Relaxed point defects in Hf2InN (P63/mmc)

Each is one defect in a periodic cell, named by the atoms that it adds and removes. Nearby atoms may have rearranged, and its site needn't be the most stable one. Unless it was free, the lattice is the bulk crystal's, which may come from another functional.

One N vacancy (Hf36In18N17), relaxed in LDA:
71
Lattice="-9.5594 0 0 4.7797 -8.2787 0 0 0 14.5391" pbc="T T T"
N -3.17 -5.491 0
N 3.17 -5.491 0
N -4.78 -2.76 0.023
N -1.61 -2.788 0
N 1.61 -2.788 0
N -6.34 0 0
N -3.219 0 0
Hf 0 -7.351 1.232
Hf -3.16 -7.344 1.216
Hf 3.16 -7.344 1.216
Hf -4.78 -4.62 1.214
Hf -1.587 -4.603 1.232
Hf 1.587 -4.603 1.232
Hf 0 -1.87 1.216
Hf -6.391 -1.829 1.214
Hf -3.168 -1.829 1.214
In -4.78 -6.443 3.637
In -1.601 -6.444 3.635
In 1.601 -6.444 3.635
In -6.368 -3.677 3.632
In -3.191 -3.677 3.632
In 0 -3.67 3.635
In -7.97 -0.918 3.637
In -4.78 -0.925 3.632
In -1.59 -0.918 3.637
Hf -3.187 -7.359 6.041
Hf 0 -7.361 6.041
Hf 3.187 -7.359 6.041
Hf -4.78 -4.597 6.048
Hf -1.595 -4.598 6.041
Hf 1.595 -4.598 6.041
Hf -6.371 -1.841 6.048
Hf -3.188 -1.841 6.048
Hf 0 -1.839 6.041
N -3.186 -5.519 7.27
N 0 -5.519 7.264
N 3.186 -5.519 7.27
N -4.78 -2.76 7.275
N -1.594 -2.76 7.27
N 1.594 -2.76 7.27
N -6.372 0 7.27
N -3.187 0 7.27
N 0 0 7.27
Hf -4.78 -6.44 8.498
Hf -1.591 -6.438 8.491
Hf 1.591 -6.438 8.491
Hf -6.375 -3.681 8.498
Hf -3.185 -3.681 8.498
Hf 0 -3.681 8.491
Hf -7.967 -0.919 8.498
Hf -4.78 -0.918 8.498
Hf -1.592 -0.919 8.498
In -3.19 -7.361 10.902
In 0 -7.354 10.908
In 3.19 -7.361 10.902
In -4.78 -4.609 10.904
In -1.589 -4.602 10.908
In 1.589 -4.602 10.908
In -6.381 -1.835 10.904
In -3.178 -1.835 10.904
In 0 -1.835 10.902
Hf -4.78 -6.409 13.324
Hf -1.612 -6.45 13.325
Hf 1.612 -6.45 13.325
Hf -6.366 -3.676 13.308
Hf -3.193 -3.676 13.308
Hf 0 -3.658 13.325
Hf -7.94 -0.935 13.324
Hf -4.78 -0.928 13.308
Hf -1.619 -0.935 13.324
N 0 -5.519 14.516
